Relaxed crystal structures

CaCoO2 (Cmcm), relaxed in r2SCAN:
{"group": "Cmcm", "cell": {"a": 5.33, "b": 8.02, "c": 4.607}, "sites": [["Ca", "4c", 0, 0.3508, 0.25], ["Co", "4a", 0, 0, 0], ["O", "8g", 0.235, 0.0955, 0.25]]}

RaCoO2 (Cmcm), relaxed in r2SCAN:
{"group": "Cmcm", "cell": {"a": 5.774, "b": 9.691, "c": 4.772}, "sites": [["Ra", "4c", 0, 0.3455, 0.25], ["Co", "4a", 0, 0, 0], ["O", "8g", 0.2141, 0.0778, 0.25]]}

BaCoO2 (Cmcm), relaxed in r2SCAN:
{"group": "Cmcm", "cell": {"a": 5.67, "b": 9.348, "c": 4.731}, "sites": [["Ba", "4c", 0, 0.3464, 0.25], ["Co", "4a", 0, 0, 0], ["O", "8g", 0.218, 0.0814, 0.25]]}

SrCoO2 (Cmcm), relaxed in r2SCAN:
{"group": "Cmcm", "cell": {"a": 5.476, "b": 8.711, "c": 4.608}, "sites": [["Sr", "4c", 0, 0.3483, 0.25], ["Co", "4a", 0, 0, 0], ["O", "8g", 0.2277, 0.0902, 0.25]]}

BaNiO2 (Cmcm), relaxed in r2SCAN:
{"group": "Cmcm", "cell": {"a": 5.707, "b": 9.254, "c": 4.75}, "sites": [["Ba", "4c", 0, 0.3449, 0.25], ["Ni", "4a", 0, 0, 0], ["O", "8g", 0.2192, 0.0795, 0.25]]}
